Relaxed structures: Si0.59375Ge0.40625/Si0.78125Ge0.21875 on Si0.5Ge0.5(001)

Each layer is strained to the substrate's lattice, and an alloy is one quasirandom cell.

A superlattice of the two layers (Ge27Si69), relaxed in r2SCAN:
96
Lattice="7.8362 0 0 0 7.8362 0 0 0 32.7386" pbc="T T T"
Ge 7.831 0.006 0.708
Si 3.922 3.917 0.689
Ge 7.832 3.911 0.693
Ge 3.924 7.834 0.703
Si 1.958 0.003 2.087
Si 1.986 3.914 2.054
Si 5.85 3.932 2.055
Si 5.878 7.821 2.097
Si 1.966 1.967 3.414
Ge 5.869 1.973 3.449
Si 1.945 5.868 3.391
Si 5.891 5.862 3.416
Si 0.013 5.841 4.748
Si 0.038 1.992 4.782
Si 3.878 1.964 4.804
Ge 3.905 5.871 4.788
Si 3.901 0.026 6.14
Si 0.042 3.926 6.137
Ge 0.017 7.825 6.115
Si 3.879 3.891 6.161
Ge 5.85 0.004 7.512
Si 1.957 3.918 7.537
Ge 5.881 3.913 7.481
Ge 1.986 7.835 7.568
Si 1.94 1.993 8.918
Ge 5.9 1.969 8.941
Si 1.993 5.841 8.912
Ge 5.841 5.865 8.933
Si 0.033 1.967 10.294
Ge 3.886 1.995 10.328
Si 3.881 5.84 10.321
Ge 0.036 5.869 10.285
Ge 0.021 0.027 11.69
Ge 0.015 3.892 11.711
Si 3.904 3.948 11.726
Ge 3.898 7.804 11.709
Si 1.95 0.003 13.111
Si 1.98 3.916 13.102
Si 5.858 3.942 13.054
Si 5.888 7.813 13.054
Ge 5.871 1.958 14.418
Si 1.928 5.878 14.428
Si 5.909 5.879 14.405
Si 1.964 1.959 14.45
Si 3.904 1.934 15.797
Si 0.013 1.966 15.796
Ge 3.923 5.906 15.769
Si 7.832 5.872 15.791
Si 7.831 0.002 17.124
Si 7.833 3.917 17.147
Si 3.924 0.023 17.165
Ge 3.922 3.896 17.169
Si 1.947 0.024 18.465
Si 5.89 0.005 18.496
Si 1.931 3.898 18.508
Si 5.906 3.916 18.528
Si 1.946 1.946 19.839
Si 5.891 1.952 19.853
Ge 1.951 5.893 19.85
Si 5.885 5.887 19.854
Si 3.914 1.93 21.165
Si 0.005 1.952 21.202
Si 3.94 5.908 21.204
Si 7.815 5.887 21.224
Si 0.022 3.915 22.535
Ge 3.895 3.907 22.537
Si 3.922 0.014 22.558
Si 7.833 0.007 22.555
Si 1.951 0.022 23.891
Si 5.886 0.026 23.898
Si 1.929 3.899 23.918
Ge 5.908 3.894 23.926
Si 5.91 1.925 25.281
Si 1.925 1.95 25.257
Ge 1.95 5.888 25.282
Ge 5.885 5.915 25.309
Si 0.001 1.945 26.645
Ge 3.916 1.928 26.613
Si 0.006 5.889 26.697
Si 3.911 5.907 26.666
Si 0.003 0.011 28.025
Ge 3.921 3.932 28.019
Si 7.833 3.905 27.999
Si 3.915 7.824 28.027
Si 1.962 0.027 29.358
Si 5.874 0.001 29.367
Si 1.93 3.89 29.358
Si 5.906 3.915 29.378
Si 1.961 1.96 30.721
Si 5.875 1.958 30.713
Ge 1.952 5.875 30.714
Si 5.882 5.876 30.715
Si 7.832 1.953 32.043
Si 3.923 1.982 32.064
Si 3.941 5.852 32.071
Si 7.812 5.882 32.071
